Relaxed structures from a DFT study of these cases:
- an O vacancy with added N near the interface of amorphous Al2O3 on amorphous In3GaZn2O8
- an O vacancy near the interface of amorphous Al2O3 on amorphous In3GaZn2O8

They can include metastable forms and reference structures, such as a clean host or a free molecule. Learned potentials proposed many of the starting structures, and made any amorphous part.

A periodic cell (Al52Ga10In30NO157Zn20, charge +1), relaxed in HSE06:
270
Lattice="11 0 0 0 11 0 0 0 26.1985" pbc="T T T"
O 9.765 4.952 0.176
O 0.491 7.847 0.154
O 7.433 9.505 0.174
In 8.255 3.556 0.34
Zn 6.633 0.153 0.594
In 2.627 3.931 0.552
O 5.795 7.129 0.58
Zn 3.504 0.442 0.731
O 6.011 3.21 1.015
Ga 5.766 5.242 1.047
O 10.837 10.87 1.008
In 3.782 7.472 1.066
In 9.173 9.213 1.231
O 3.92 5.356 1.338
Zn 1.19 9.539 1.287
In 10.986 6.083 1.384
O 3.061 9.526 1.487
O 3.218 2.18 1.706
Zn 0.043 2.763 1.736
O 9.153 2.642 1.909
O 5.28 0.132 2.006
O 1.042 4.368 2.175
O 9.601 7.413 2.37
In 5.411 2.086 2.573
O 8.763 10.509 2.737
O 0.886 1.434 2.855
O 6.332 5.49 2.87
Ga 10.499 0.232 3.094
O 4.185 7.643 3.116
O 0.409 9.572 3.419
In 4.097 9.809 3.374
O 0.936 6.704 3.458
Ga 2.579 1.952 3.554
Zn 8.903 2.635 3.799
Ga 10.543 7.903 3.843
O 7.063 1.905 3.885
Zn 4.741 4.789 3.948
O 4.309 2.907 4.019
O 5.973 9.437 4.142
Zn 7.866 5.282 4.248
In 0.877 4.685 4.252
Zn 2.701 7.123 4.302
In 6 7.406 4.265
O 3.182 0.37 4.412
In 7.473 10.813 4.375
O 9.598 4.365 4.528
O 9.756 1.091 4.621
O 3.04 5.303 4.786
O 7.969 7.138 4.808
O 1.735 2.849 4.999
O 2.892 8.772 5.281
Zn 1.184 9.634 5.276
O 6.269 4.67 5.376
In 6.22 2.623 5.72
O 10.671 8.124 5.661
O 8.524 10.028 6.002
Zn 4.212 0.52 6.068
O 6.218 0.526 6.055
O 5.169 7.064 6.178
O 0.765 5.015 6.392
Zn 1.284 1.646 6.472
In 2.833 4.105 6.498
O 4.322 2.451 6.625
In 8.599 8.05 6.572
In 9.545 0.689 6.659
O 8.061 2.857 6.731
In 9.725 4.202 6.687
O 0.731 10.744 6.84
Zn 0.383 6.803 6.96
Zn 5.794 5.466 7.107
In 3.877 8.313 7.126
O 10.631 2.358 7.222
O 9.438 6.264 7.418
O 4.316 10.32 7.646
O 1.731 7.915 7.847
O 2.098 2.672 7.942
In 6.567 10.67 7.945
O 7.148 8.598 7.987
O 4.092 4.809 8.062
Ga 0.868 9.562 8.284
O 8.448 0.584 8.445
In 4.059 2.491 8.707
In 7.784 2.758 8.818
O 6.761 4.893 8.771
O 6.005 1.679 8.913
O 10.184 9.209 8.947
O 9.517 3.965 9.092
Zn 8.544 5.692 9.091
In 0.392 2.957 9.192
O 4.351 8.012 9.219
Zn 2.265 7.563 9.819
O 1.901 9.693 9.813
In 6.559 8.107 9.885
In 4.042 10.091 9.852
In 4.797 5.27 9.976
O 3.438 1.062 10.102
O 10.992 1.132 10.08
O 6.164 10.149 10.147
In 9.289 0.041 10.245
O 8.523 7.147 10.396
Ga 10.147 8.059 10.409
O 1.785 3.787 10.454
Zn 1.647 0.439 10.695
O 4.628 3.317 10.675
O 0.542 6.946 10.675
Zn 5.953 1.64 10.892
O 8.045 1.759 10.864
O 3.187 6.327 11.042
O 5.999 6.499 11.132
Ga 3.016 2.852 11.573
O 9.79 9.499 11.607
In 1.381 5.335 11.852
O 3.74 9.522 12.031
Zn 7.854 6.41 12.156
O 2.093 1.403 12.307
In 8.995 2.815 12.321
In 4.467 7.452 12.295
O 10.706 3.915 12.413
O 5.423 1.205 12.673
O 7.835 4.561 12.658
O 6.214 8.514 12.745
Zn 5.521 10.308 12.81
O 2.901 4.155 12.869
O 10.056 1.26 13.369
Ga 9.906 8.952 13.369
O 8.684 7.555 13.547
Ga 0.88 1.446 13.634
In 2.479 9.415 13.681
O 0.622 8.4 13.786
O 0.799 5.694 13.932
O 3.407 7.488 14.022
Al 10.907 4.23 14.124
Ga 5.927 1.995 14.218
O 7.779 2.4 14.334
O 5.67 3.825 14.35
Al 7.465 4.247 14.345
Zn 3.842 4.466 14.414
In 7.107 8.484 14.62
O 1.431 10.974 14.58
O 0.899 2.912 14.74
O 6.365 10.453 14.695
O 9.412 9.906 14.887
O 9.401 4.503 15.019
Al 0.736 7.07 14.952
In 9.167 1.027 15.285
O 7.247 5.703 15.403
O 3.066 9.344 15.747
O 5.277 1.556 15.939
O 10.21 7.232 15.886
Al 3.63 7.598 15.87
O 4.047 5.744 15.954
Al 8.952 5.973 15.965
O 5.607 7.662 15.976
O 1.913 6.82 16.201
Al 6.149 0.038 16.32
O 3 3.513 16.295
Al 1.849 10.521 16.291
Al 9.774 8.929 16.354
Al 1.204 2.655 16.495
Al 5.751 5.847 16.452
O 8.078 8.428 16.637
O 10.374 2.082 16.703
O 7.825 0.403 16.811
Al 2.384 5.172 16.754
O 2.006 1.155 16.91
O 0.298 9.722 16.929
Al 4.544 2.856 16.957
O 0.641 4.306 17.077
O 5.726 4.169 17.265
Al 9.76 3.581 17.442
O 5.497 9.82 17.405
O 8.872 5.154 17.532
Al 6.537 8.256 17.507
O 8.032 2.881 17.844
O 3.844 7.717 17.896
O 6.617 6.395 17.997
Al 7.262 4.456 18.134
O 2.598 10.26 18.199
Al 4.078 9.382 18.343
Al 7.905 1.228 18.373
O 4.183 2.015 18.438
O 2.527 5.29 18.517
Al 2.507 1.151 18.723
Al 0.844 9.627 18.662
O 1.429 2.621 18.883
Al 2.696 6.957 18.995
Al 1.042 4.389 19.087
O 1.304 7.983 19.08
O 6.447 0.606 19.157
O 10.161 3.507 19.242
O 6.829 8.543 19.247
O 10.154 9.098 19.247
O 9.334 0.889 19.358
O 10.959 5.757 19.381
O 0.793 0.249 19.503
Al 10.873 1.874 19.56
Al 7.202 6.827 19.714
Al 5.045 1.54 19.943
O 7.506 4.751 19.888
Al 10.67 7.441 19.864
Al 9.396 5.083 20
O 8.909 6.852 20.091
O 4.539 9.351 20.124
Al 6.368 9.99 20.281
Al 9.485 10.355 20.26
O 3.321 0.906 20.396
O 3.334 6.83 20.642
O 5.876 6.375 20.834
O 5.9 2.815 20.928
O 7.958 10.277 21.03
O 1.627 4.468 21.102
O 0.397 1.92 21.283
Al 6.08 4.618 21.295
Al 4.851 7.787 21.306
O 2.09 9.761 21.32
Al 0.966 0.169 21.38
O 5.512 0.341 21.365
Al 3.756 10.488 21.444
O 0.36 7.27 21.501
O 9.746 4.758 21.744
Al 2.918 5.522 21.738
O 10.449 10.325 21.693
O 6.228 8.783 21.931
Al 1.261 3.089 22.214
O 4.311 4.529 22.155
Al 1.779 8.205 22.23
Al 6.47 1.606 22.257
Al 0.205 5.697 22.478
O 8.169 2.095 22.557
O 3.66 8.33 22.575
Al 7.616 9.603 22.615
Al 8.703 3.796 22.785
O 7.186 4.749 22.761
O 2.669 2.404 23.091
O 2.001 6.336 23.054
O 1.062 0.283 23.179
O 3.867 10.92 23.262
O 0.536 4.088 23.425
O 9.068 9.028 23.424
O 6.961 0.039 23.531
Al 4.111 3.35 23.463
Al 10.685 10.025 23.473
O 5.602 2.411 23.6
O 0.915 8.656 23.744
Al 2.498 0.796 23.918
O 5.184 6.453 23.873
O 10.543 6.347 24.041
Al 8.585 1.505 24.244
Al 6.688 5.741 24.159
Al 4.19 7.798 24.151
Al 5.325 10.732 24.229
O 9.242 3.318 24.423
Al 9.399 7.614 24.447
O 9.97 0.438 24.597
O 7.693 7.137 24.671
Al 1.292 7.017 24.769
O 5.317 9.049 24.793
Al 10.873 4.219 25.097
O 4.061 3.46 25.224
O 2.949 7.55 25.355
Al 5.67 2.564 25.477
O 2.034 0.528 25.577
O 5.046 0.793 25.62
O 7.449 1.762 25.618
O 6.701 4.698 25.573
Al 6.606 8.17 25.666
Al 0.284 0.883 25.801
O 1.281 5.33 25.756
N 10.207 8.407 25.866
O 0.419 2.659 25.968

A periodic cell (Al52Ga10In30NO157Zn20, charge +1), relaxed in HSE06:
270
Lattice="11 0 0 0 11 0 0 0 26.1985" pbc="T T T"
O 0.379 7.659 0.023
In 8.364 3.46 0.247
O 7.449 9.44 0.246
O 5.678 6.989 0.538
In 2.595 3.751 0.603
O 10.987 10.746 0.636
Zn 6.792 0.144 0.836
Zn 3.63 0.365 0.804
O 9.211 5.222 0.886
O 5.989 3.114 1.125
Ga 5.791 5.118 1.052
In 3.705 7.423 1.078
In 9.368 9.339 1.105
O 3.911 5.173 1.416
In 0.036 6.024 1.393
Zn 0.079 2.355 1.573
O 9.202 2.327 1.703
O 3.165 9.587 1.669
Zn 1.311 10.112 1.819
O 3.294 2.07 1.925
O 1.019 4.064 2.121
O 9.45 7.539 2.338
O 5.677 0.098 2.417
Zn 8.452 5.781 2.626
O 8.747 10.584 2.686
O 0.894 0.955 2.756
In 5.342 2.128 2.796
O 6.528 5.611 2.755
O 3.952 7.298 3.096
Zn 4.164 5.183 3.418
O 0.665 6.611 3.394
Ga 10.292 0.16 3.524
Zn 8.837 2.763 3.522
O 0.235 9.516 3.537
In 4.252 9.524 3.531
Ga 2.409 1.653 3.55
O 7.133 1.958 3.936
O 9.47 4.564 3.93
Ga 10.215 7.796 4.018
O 4.72 3.514 4.185
In 0.676 4.508 4.21
O 6.113 8.956 4.178
In 7.25 10.707 4.234
O 3.547 0.409 4.305
Zn 2.36 7.158 4.274
O 9.976 1.549 4.632
In 6.46 6.935 4.572
O 2.678 5.326 4.787
O 1.777 2.705 4.907
O 8.558 7.188 4.96
O 2.951 8.765 5.167
Zn 1.177 9.549 5.305
In 6.307 2.917 5.616
O 8.844 10.202 5.637
O 6.877 5.035 5.657
O 10.882 8.104 5.776
O 6.35 0.531 6.016
In 8.985 5.024 5.99
Zn 4.327 0.556 6.074
In 3.094 3.969 6.243
O 0.132 4.937 6.17
O 5.132 6.945 6.208
In 9.163 1.086 6.512
Zn 1.154 1.659 6.523
O 4.503 2.451 6.603
O 8.108 2.986 6.735
In 8.919 8.427 6.817
O 1.144 10.706 6.81
Zn 0.398 6.623 7.012
In 3.899 8.294 7.078
Zn 5.859 5.511 7.285
O 10.594 2.116 7.488
O 9.38 6.435 7.596
O 4.323 10.31 7.591
O 2.119 2.872 7.758
O 1.802 7.806 7.804
O 7.178 8.749 7.925
In 6.458 10.773 8.011
O 4.161 4.762 8.061
Ga 0.948 9.513 8.172
O 8.371 0.585 8.418
In 4 2.564 8.693
O 10.204 9.135 8.719
In 7.764 2.813 8.832
O 5.954 1.741 8.918
O 6.815 4.868 8.892
In 0.361 3.032 9.13
Zn 8.641 5.624 9.206
O 4.37 8.04 9.177
O 9.416 3.866 9.698
Zn 2.27 7.549 9.77
In 6.55 8.145 9.815
O 1.839 9.673 9.787
In 3.973 10.107 9.844
O 3.308 1.069 9.965
In 4.799 5.253 10.027
In 9.252 0.139 10.226
O 6.083 10.168 10.158
O 10.896 1.315 10.322
Ga 10.143 8.089 10.291
O 1.811 3.807 10.375
O 8.497 7.224 10.369
Zn 1.555 0.461 10.639
O 0.521 6.953 10.585
O 4.593 3.302 10.699
Zn 5.93 1.69 10.917
O 7.946 1.714 10.889
O 3.192 6.369 11.032
O 5.982 6.556 11.113
O 9.843 9.537 11.495
Ga 2.963 2.86 11.566
In 1.402 5.386 11.806
In 9.173 3.03 11.856
O 3.7 9.561 12.024
Zn 7.835 6.457 12.121
O 2.099 1.381 12.288
In 4.452 7.513 12.291
O 10.832 4.031 12.352
O 7.897 4.584 12.573
O 5.347 1.236 12.683
O 6.194 8.553 12.743
O 2.888 4.194 12.831
Zn 5.514 10.349 12.8
O 10.007 1.437 13.278
Ga 9.913 8.992 13.287
O 8.683 7.619 13.482
Ga 0.822 1.474 13.559
In 2.465 9.488 13.697
O 0.618 8.444 13.775
O 0.843 5.737 13.943
O 3.405 7.565 14.038
Al 10.933 4.274 14.066
Ga 5.901 2.066 14.192
O 5.669 3.909 14.26
Al 7.518 4.252 14.263
O 7.702 2.448 14.445
Zn 3.844 4.521 14.365
O 1.372 0.036 14.591
In 7.113 8.511 14.599
O 0.923 2.95 14.67
O 6.357 10.464 14.684
O 9.426 9.96 14.815
O 9.426 4.547 14.922
Al 0.735 7.112 14.949
In 9.114 1.092 15.181
O 7.279 5.731 15.348
O 2.995 9.383 15.796
O 5.251 1.575 15.908
O 4.054 5.778 15.947
Al 8.983 5.949 15.927
O 10.187 7.271 15.867
Al 3.615 7.634 15.883
O 5.601 7.693 15.974
O 1.898 6.829 16.221
Al 6.145 0.068 16.297
O 3.016 3.531 16.251
Al 9.744 8.987 16.3
Al 1.774 10.57 16.303
Al 1.19 2.653 16.389
Al 5.784 5.87 16.396
O 10.372 2.081 16.628
O 8.054 8.521 16.616
Al 2.408 5.177 16.741
O 7.825 0.416 16.795
O 2.01 1.203 16.933
Al 4.57 2.895 16.903
O 0.244 9.771 16.975
O 0.679 4.228 17.145
O 5.767 4.188 17.202
O 5.457 9.868 17.407
Al 9.774 3.51 17.493
O 8.907 5.099 17.484
Al 6.521 8.297 17.49
O 8.046 2.855 17.899
O 3.82 7.764 17.906
O 6.659 6.406 17.958
Al 7.288 4.45 18.095
O 2.535 10.333 18.291
Al 7.934 1.187 18.376
O 4.248 2.083 18.415
Al 4.035 9.434 18.356
O 2.541 5.282 18.506
Al 2.621 1.219 18.703
Al 0.784 9.628 18.716
Al 2.68 6.956 18.976
O 1.443 2.522 19.068
Al 1.067 4.337 19.088
O 1.303 7.994 19.117
O 6.472 0.577 19.175
O 6.809 8.54 19.239
O 10.188 3.45 19.289
O 10.118 9.037 19.31
O 9.302 0.883 19.446
O 10.967 5.712 19.405
Al 10.877 1.8 19.693
Al 7.21 6.821 19.68
O 0.586 0.081 19.782
Al 5.112 1.549 19.91
O 7.505 4.747 19.86
Al 10.664 7.402 19.883
Al 9.401 5.035 20.03
O 8.908 6.803 20.12
O 4.522 9.382 20.15
Al 6.406 9.99 20.286
O 3.434 0.922 20.356
Al 9.602 10.343 20.358
O 3.324 6.828 20.628
O 5.87 6.374 20.804
O 5.947 2.837 20.904
O 1.698 4.432 21.029
O 8.01 10.2 21.058
Al 6.108 4.638 21.26
Al 4.823 7.785 21.269
O 5.592 0.369 21.415
O 0.367 1.838 21.445
O 0.397 7.238 21.511
Al 3.818 10.557 21.472
O 2.137 9.87 21.556
Al 0.854 0.103 21.692
Al 2.953 5.503 21.724
O 9.752 4.691 21.77
O 6.186 8.754 21.91
O 10.405 10.184 21.949
Al 1.406 3.033 22.108
O 4.326 4.476 22.137
Al 6.448 1.718 22.236
Al 1.823 8.184 22.25
Al 0.238 5.641 22.439
O 3.67 8.225 22.613
Al 7.617 9.434 22.578
O 7.176 4.697 22.75
O 8.148 2.06 22.754
Al 8.718 3.782 22.889
O 2.776 2.318 23.001
O 2.012 6.255 23.059
O 0.696 4.021 23.311
O 3.976 10.87 23.328
O 8.946 8.665 23.392
Al 4.135 3.336 23.492
O 1.03 0.33 23.56
O 5.594 2.35 23.652
Al 10.5 9.634 23.705
O 7.031 10.814 23.653
O 0.964 8.553 23.763
O 5.101 6.276 23.886
Al 2.651 0.8 23.979
O 10.561 6.199 24.039
Al 8.306 0.983 24.223
Al 6.601 5.584 24.191
Al 4.187 7.668 24.185
Al 5.378 10.611 24.367
O 9.319 3.772 24.54
Al 9.281 7.312 24.488
O 9.795 0.163 24.553
Al 1.252 6.958 24.745
O 7.604 6.915 24.816
Al 0.05 4.062 24.906
O 5.316 8.911 24.855
O 4.004 3.335 25.268
Al 0.418 0.712 25.396
O 2.923 7.412 25.387
O 6.573 4.434 25.519
O 7.475 1.703 25.605
Al 5.715 2.546 25.555
O 2.281 0.688 25.66
N 10.18 8.33 25.688
O 5.174 0.685 25.779
O 0.394 2.513 25.78
O 1.178 5.168 25.81
Al 6.614 8.082 25.782

A periodic cell (Al52Ga10In30NO157Zn20, net moment 1 μB), relaxed in HSE06:
270
Lattice="11 0 0 0 11 0 0 0 26.1985" pbc="T T T"
O 0.471 10.083 0.149
O 7.444 9.46 0.287
In 8.264 3.544 0.381
In 2.605 3.708 0.65
O 5.518 7.154 0.607
Zn 6.889 0.238 0.791
Zn 3.6 0.319 0.763
O 9.294 5.202 0.989
O 5.99 3.188 1.13
Ga 5.737 5.277 1.051
In 3.462 7.44 1.102
O 1.317 7.666 1.146
In 9.264 9.016 1.157
O 3.867 5.194 1.43
In 0.183 5.925 1.49
Zn 0.06 2.385 1.615
O 9.182 2.294 1.715
O 3.269 9.657 1.744
O 3.304 2.017 1.928
Zn 1.319 9.698 1.936
O 1.055 3.956 2.291
O 5.85 0.129 2.442
O 9.416 7.444 2.495
O 0.864 0.781 2.583
O 8.862 10.489 2.59
O 6.546 5.645 2.749
Zn 8.485 5.681 2.712
In 5.369 2.129 2.776
O 3.918 7.244 3.156
Zn 4.13 5.156 3.431
Ga 10.339 0.056 3.52
Ga 2.354 1.512 3.486
Zn 8.881 2.692 3.557
O 0.583 6.472 3.64
O 0.261 9.413 3.639
In 4.267 9.422 3.577
O 7.168 1.944 3.961
O 9.453 4.478 4.035
O 4.742 3.492 4.191
Ga 10.207 7.698 4.158
O 6.149 8.91 4.177
In 7.257 10.688 4.168
O 3.513 0.311 4.303
In 0.658 4.397 4.346
Zn 2.332 7.077 4.317
O 10.04 1.455 4.621
In 6.453 6.886 4.589
O 2.675 5.242 4.85
O 1.781 2.554 4.897
O 8.543 7.116 5.07
O 2.957 8.675 5.242
Zn 1.201 9.468 5.389
In 6.318 2.865 5.63
O 8.823 10.154 5.607
O 6.861 4.974 5.687
O 10.852 8.085 5.915
O 6.347 0.473 6.001
Zn 4.327 0.487 6.052
In 8.962 4.978 6.073
In 3.132 3.865 6.235
O 0.108 4.841 6.308
O 5.186 6.932 6.272
In 9.163 1.029 6.497
Zn 1.179 1.569 6.543
O 4.524 2.371 6.619
O 8.121 2.93 6.761
In 8.889 8.396 6.868
O 1.176 10.636 6.876
Zn 0.378 6.557 7.093
In 3.903 8.236 7.132
Zn 5.867 5.46 7.319
O 10.609 2.012 7.503
O 4.324 10.269 7.61
O 9.364 6.401 7.671
O 2.132 2.812 7.763
O 1.796 7.743 7.876
O 7.183 8.733 7.995
In 6.446 10.745 8.012
O 4.176 4.699 8.082
Ga 0.939 9.449 8.228
O 8.367 0.542 8.411
In 4.01 2.517 8.709
O 10.189 9.122 8.791
O 5.961 1.702 8.934
In 7.782 2.763 8.858
O 6.825 4.808 8.928
In 0.367 2.991 9.117
O 4.384 8.008 9.229
Zn 8.635 5.578 9.269
O 9.436 3.822 9.725
Zn 2.259 7.501 9.827
O 1.832 9.628 9.841
In 6.555 8.138 9.891
In 3.966 10.078 9.857
O 3.29 1.035 9.976
In 4.803 5.206 10.049
In 9.268 0.087 10.205
O 6.074 10.167 10.188
O 10.89 1.292 10.345
Ga 10.135 8.049 10.347
O 1.788 3.764 10.401
O 8.49 7.188 10.421
O 0.508 6.909 10.643
Zn 1.543 0.428 10.667
O 4.593 3.255 10.714
Zn 5.949 1.637 10.932
O 7.966 1.675 10.897
O 3.19 6.311 11.056
O 5.988 6.501 11.146
O 9.824 9.511 11.523
Ga 2.963 2.817 11.575
In 9.205 2.971 11.892
In 1.392 5.33 11.857
O 3.712 9.528 12.016
Zn 7.842 6.409 12.167
O 2.1 1.346 12.309
In 4.463 7.476 12.295
O 10.826 4.003 12.45
O 7.946 4.548 12.634
O 5.34 1.221 12.696
O 6.207 8.545 12.723
Zn 5.503 10.332 12.797
O 2.887 4.139 12.851
O 10.024 1.415 13.31
Ga 9.904 8.972 13.309
O 8.675 7.592 13.516
Ga 0.844 1.458 13.604
O 0.607 8.395 13.745
In 2.45 9.45 13.66
O 0.864 5.685 14.011
O 3.391 7.531 14.009
Ga 5.9 2.033 14.216
Al 10.948 4.226 14.175
O 5.671 3.877 14.259
Al 7.506 4.21 14.305
Zn 3.838 4.465 14.389
O 7.706 2.413 14.466
In 7.109 8.523 14.598
O 1.346 10.966 14.564
O 0.938 2.893 14.747
O 6.348 10.47 14.684
O 9.412 9.944 14.826
Al 0.731 7.1 14.954
O 9.444 4.487 15.077
In 9.148 1.089 15.215
O 7.27 5.693 15.373
O 3.05 9.386 15.726
O 5.249 1.579 15.941
O 4.038 5.776 15.91
O 10.19 7.266 15.865
Al 3.623 7.636 15.854
O 5.609 7.684 15.944
Al 8.958 5.98 15.966
O 1.907 6.886 16.216
Al 6.151 0.074 16.304
O 3.008 3.537 16.285
Al 9.752 8.975 16.306
Al 1.814 10.537 16.267
Al 5.753 5.862 16.401
Al 1.219 2.655 16.511
O 8.064 8.482 16.619
O 10.382 2.078 16.687
Al 2.368 5.202 16.698
O 7.833 0.416 16.791
O 2.049 1.155 16.881
O 0.274 9.738 16.934
Al 4.537 2.879 16.96
O 0.642 4.334 17.03
O 5.725 4.195 17.232
Al 9.771 3.607 17.372
O 5.487 9.856 17.391
Al 6.521 8.285 17.486
O 8.884 5.191 17.552
O 8.036 2.914 17.815
O 3.832 7.767 17.856
O 6.606 6.425 17.964
Al 7.256 4.481 18.112
O 2.573 10.28 18.215
Al 7.911 1.26 18.338
Al 4.066 9.422 18.326
O 2.527 5.325 18.448
O 4.191 2.055 18.456
Al 2.53 1.158 18.711
Al 0.817 9.652 18.673
O 1.418 2.603 18.794
Al 2.678 6.988 18.937
O 6.454 0.648 19.144
Al 1.079 4.402 19.073
O 10.195 3.529 19.17
O 1.303 8.032 19.159
O 6.793 8.57 19.238
O 10.136 9.133 19.277
O 9.319 0.928 19.361
O 0.02 5.794 19.439
Al 10.878 1.888 19.532
O 0.77 0.24 19.559
Al 7.188 6.843 19.688
O 7.475 4.782 19.866
Al 9.414 5.078 19.932
Al 10.637 7.476 19.904
Al 5.062 1.589 19.965
O 8.9 6.846 20.023
O 4.501 9.407 20.118
Al 6.351 10.04 20.259
Al 9.469 10.402 20.26
O 3.327 0.927 20.399
O 3.405 6.821 20.531
O 1.806 4.357 20.894
O 5.907 6.437 20.868
O 5.897 2.877 20.965
O 7.946 10.259 21.037
O 0.43 1.942 21.269
Al 6.111 4.679 21.31
Al 4.794 7.816 21.267
O 5.55 0.414 21.363
Al 0.94 0.229 21.469
O 2.058 9.855 21.537
Al 3.771 10.526 21.461
O 9.812 4.668 21.613
Al 2.915 5.54 21.629
O 0.112 7.467 21.62
O 10.391 10.454 21.741
O 6.125 8.843 21.935
Al 1.346 3.145 22.082
O 4.338 4.619 22.187
Al 6.491 1.718 22.302
Al 1.665 8.189 22.377
Al 0.072 5.789 22.508
O 3.591 8.281 22.57
Al 7.506 9.63 22.617
O 8.151 2.325 22.695
O 7.143 4.878 22.828
O 1.847 6.335 22.788
O 2.749 2.485 22.995
Al 8.8 4.147 22.976
O 0.599 4.081 23.332
O 3.961 10.952 23.265
O 1.03 0.467 23.421
O 8.918 8.93 23.416
Al 10.402 10.004 23.424
O 6.982 0.106 23.544
Al 4.134 3.455 23.509
O 5.565 2.422 23.678
O 9.738 5.907 23.73
O 0.715 8.839 23.847
Al 2.659 0.928 23.853
O 4.914 6.401 24.108
Al 6.477 5.761 24.23
Al 4.082 7.89 24.197
Al 8.557 1.548 24.259
Al 9.124 7.401 24.337
Al 5.377 10.8 24.324
O 9.826 0.334 24.545
O 9.333 3.38 24.597
O 7.444 7.148 24.779
O 5.312 9.097 24.786
Al 0.074 3.822 24.97
Al 0.561 0.599 25.323
O 4.015 3.41 25.293
O 2.784 8.043 25.352
O 2.385 0.724 25.532
O 7.453 1.806 25.637
Al 5.678 2.578 25.576
O 6.6 4.642 25.595
Al 1.016 8.43 25.627
O 5.18 0.757 25.813
N 10.151 7.91 25.779
Al 6.457 8.215 25.806
O 0.411 2.302 25.857
O 1.041 4.892 25.985
